Relaxed point defects in Ca2ZrPbO6 (R3)

Each is one defect in a periodic cell, named by the atoms that it adds and removes. Nearby atoms may have rearranged, and its site needn't be the most stable one. Unless it was free, the lattice is the bulk crystal's, which may come from another functional.

One O vacancy (Ca14O41Pb7Zr7), relaxed in r2SCAN:
69
Lattice="2.8259 8.1577 -5.0897 -5.6518 6.5262 5.0897 8.4777 1.6315 5.0897" pbc="T T T"
Zr 2.654 8.188 -3.002
Pb 5.54 9.664 -2.012
O 1.994 9.467 -1.404
O 7.7 9.522 -1.409
O -0.747 11.595 -1.352
O 1.596 3.386 -1.347
O 2.243 6.776 -1.316
Ca 0.009 6.502 -0.42
Ca 2.812 11.415 -0.396
Ca 5.664 6.371 -0.325
Ca 8.414 8.114 0.345
Ca -0.03 3.276 0.417
Ca 0.005 13.041 0.418
Ca 2.694 8.11 0.568
O 0.952 1.367 1.19
O 6.639 5.113 1.32
O 1.005 5.166 1.315
O -1.682 6.308 1.307
O 3.955 6.318 1.34
O 0.597 8.087 1.316
O 6.266 8.08 1.254
O 3.808 9.986 1.297
O 9.356 9.975 1.279
O -1.86 10.056 1.348
O 1.109 11.198 1.324
O 6.749 11.25 1.342
O 3.447 3.087 1.43
O 3.496 12.933 1.366
O -2.101 12.988 1.405
Zr -2.835 4.901 2.236
Zr 8.466 4.881 2.238
Zr 5.621 9.785 2.22
Zr 2.765 14.715 2.216
Zr 2.79 4.804 2.285
Zr -0.047 9.786 2.269
Pb 5.608 6.521 2.835
Pb 2.8 11.427 2.824
Pb -0.011 6.515 2.854
Pb -2.847 11.433 2.855
Pb 8.441 11.435 2.853
O 7.716 3.444 3.698
O -1.206 4.959 3.702
O 4.431 4.999 3.74
O -3.72 6.236 3.707
O 7.545 6.26 3.702
O 1.933 6.352 3.686
O -0.77 8.323 3.727
O 4.939 8.348 3.718
O 1.6 9.896 3.724
O 7.292 9.87 3.706
O 4.731 11.125 3.718
O 2.012 13.224 3.704
O 4.499 14.72 3.715
O 2.049 3.572 3.788
O -0.934 11.11 3.766
Ca 5.61 3.263 4.662
Ca 2.832 8.195 4.694
Ca 5.638 13.029 4.7
Ca -2.876 8.134 4.767
Ca 2.785 4.941 5.533
Ca 5.664 9.77 5.526
Ca -0.068 9.708 5.564
O -1.783 6.726 6.332
O 3.847 6.806 6.403
O 1.155 7.951 6.399
O 3.532 9.717 6.439
O 3.937 12.903 6.446
O 6.327 4.769 6.456
Pb 2.807 8.137 7.937
